Relaxed surfaces of FeGeCo2 (Fm-3m)

Miller indices refer to the conventional cell with roughly a = 5.7 Å. A slab's termination, or an adsorbate's site, needn't be the most stable one. Unless it was free, the lattice is the bulk crystal's, which may come from another functional.

A (110) slab (8 Co, 4 Fe and 4 Ge atoms, net moment 21.4 μB), relaxed in RPBE:
16
Lattice="4.0968 0 0 0 5.7937 0 0 0 20.2852" pbc="T T F"
Ge 0 2.897 6.925
Fe 0 0 7.103
Co 2.048 1.489 7.202
Co 2.048 4.305 7.202
Ge 2.048 0 9.12
Co 0 1.465 9.109
Fe 2.048 2.897 9.144
Co 0 4.329 9.109
Fe 0 0 11.141
Co 2.048 1.432 11.176
Ge 0 2.897 11.165
Co 2.048 4.362 11.176
Co 0 1.408 13.083
Co 0 4.385 13.083
Fe 2.048 2.897 13.182
Ge 2.048 0 13.36

A (110) slab with H added as an adsorbate (16 Co, 8 Fe, 8 Ge and 1 H atoms, net moment 43 μB), relaxed in RPBE with the first 16 atoms held:
33
Lattice="4.0968 5.7937 0 -4.0968 5.7937 0 0 0 20.2852" pbc="T T F"
Ge 0 2.897 5.675
Ge 0 8.691 5.675
Fe 0 0 5.853
Fe 0 5.794 5.853
Co -2.048 4.305 5.952
Co 2.048 4.305 5.952
Co -2.048 7.282 5.952
Co 2.048 7.282 5.952
Co 0 1.465 7.859
Fe -2.048 2.897 7.894
Fe 2.048 2.897 7.894
Co 0 4.329 7.859
Ge -2.048 5.794 7.87
Ge 2.048 5.794 7.87
Co 0 7.259 7.859
Co 0 10.122 7.859
Fe 0 0.005 9.893
Ge 0 2.897 9.885
Co -2.048 4.359 9.933
Co 2.048 4.359 9.933
Fe 0 5.789 9.893
Co -2.049 7.229 9.933
Co 2.049 7.229 9.933
Ge 0 8.691 9.921
Co 0 1.445 11.842
Co 0 4.349 11.842
Co 0 7.201 11.835
Co 0 10.18 11.835
Fe -2.037 8.691 11.976
Fe 2.037 8.691 11.976
Ge -2.048 5.794 12.101
Ge 2.048 5.794 12.101
H 0 2.897 12.798

A (110) slab with H added as an adsorbate (16 Co, 8 Fe, 8 Ge and 1 H atoms, net moment 43 μB), relaxed in RPBE with the first 16 atoms held:
33
Lattice="4.0968 5.7937 0 -4.0968 5.7937 0 0 0 20.2852" pbc="T T F"
Ge 0 2.897 5.675
Ge 0 8.691 5.675
Fe 0 0 5.853
Fe 0 5.794 5.853
Co -2.048 4.305 5.952
Co 2.048 4.305 5.952
Co -2.048 7.282 5.952
Co 2.048 7.282 5.952
Co 0 1.465 7.859
Fe -2.048 2.897 7.894
Fe 2.048 2.897 7.894
Co 0 4.329 7.859
Ge -2.048 5.794 7.87
Ge 2.048 5.794 7.87
Co 0 7.259 7.859
Co 0 10.122 7.859
Fe -0.002 0.011 9.897
Ge 0 2.897 9.887
Co -2.053 4.36 9.931
Co 2.046 4.36 9.932
Fe -0.002 5.783 9.897
Co -2.051 7.228 9.932
Co 2.044 7.228 9.931
Ge 0.001 8.691 9.922
Co -0.004 7.195 11.836
Co -0.004 10.187 11.836
Co -0.006 1.455 11.85
Co -0.006 4.338 11.85
Fe -2.017 8.691 11.96
Fe 2.027 8.691 11.977
Ge -2.056 5.797 12.1
Ge 2.041 5.79 12.1
H -0.319 2.897 12.8

A (110) slab with N added as an adsorbate (16 Co, 8 Fe, 8 Ge and 1 N atoms, net moment 41 μB), relaxed in RPBE with the first 16 atoms held:
33
Lattice="4.0968 5.7937 0 -4.0968 5.7937 0 0 0 20.2852" pbc="T T F"
Ge 0 2.897 5.675
Ge 0 8.691 5.675
Fe 0 0 5.853
Fe 0 5.794 5.853
Co -2.048 4.305 5.952
Co 2.048 4.305 5.952
Co -2.048 7.282 5.952
Co 2.048 7.282 5.952
Co 0 1.465 7.859
Fe -2.048 2.897 7.894
Fe 2.048 2.897 7.894
Co 0 4.329 7.859
Ge -2.048 5.794 7.87
Ge 2.048 5.794 7.87
Co 0 7.259 7.859
Co 0 10.122 7.859
Ge 0 2.897 9.867
Fe -0.001 5.845 9.887
Ge 0 8.691 9.896
Fe -0.001 11.536 9.887
Co -2.01 4.344 9.962
Co 2.009 4.344 9.962
Co -2.088 7.243 9.962
Co 2.087 7.243 9.962
Co -0.002 7.307 11.834
Co -0.002 10.074 11.834
Co -0.001 1.25 11.923
Co -0.001 4.544 11.923
Fe -1.963 2.897 12.062
Fe 1.958 2.897 12.061
Ge -2.05 5.794 12.08
Ge 2.047 5.794 12.08
N -0.003 2.897 12.614

A (110) slab (16 Co, 8 Fe and 8 Ge atoms, net moment 42.9 μB), relaxed in RPBE with the first 16 atoms held:
32
Lattice="4.0968 5.7937 0 -4.0968 5.7937 0 0 0 20.2852" pbc="T T F"
Ge 0 2.897 5.675
Ge 0 8.691 5.675
Fe 0 0 5.853
Fe 0 5.794 5.853
Co -2.048 4.305 5.952
Co 2.048 4.305 5.952
Co -2.048 7.282 5.952
Co 2.048 7.282 5.952
Co 0 1.465 7.859
Fe -2.048 2.897 7.894
Fe 2.048 2.897 7.894
Co 0 4.329 7.859
Ge -2.048 5.794 7.87
Ge 2.048 5.794 7.87
Co 0 7.259 7.859
Co 0 10.122 7.859
Ge 0 2.897 9.923
Co -2.048 4.363 9.928
Co 2.048 4.363 9.928
Fe 0 5.795 9.891
Co -2.049 7.225 9.928
Co 2.049 7.225 9.928
Ge 0 8.691 9.92
Fe 0 11.586 9.891
Co 0 1.406 11.835
Co 0 4.388 11.835
Co 0 7.206 11.835
Co 0 10.175 11.835
Fe -2.046 2.897 11.938
Fe 2.046 2.897 11.938
Ge -2.049 5.794 12.114
Ge 2.048 5.794 12.114
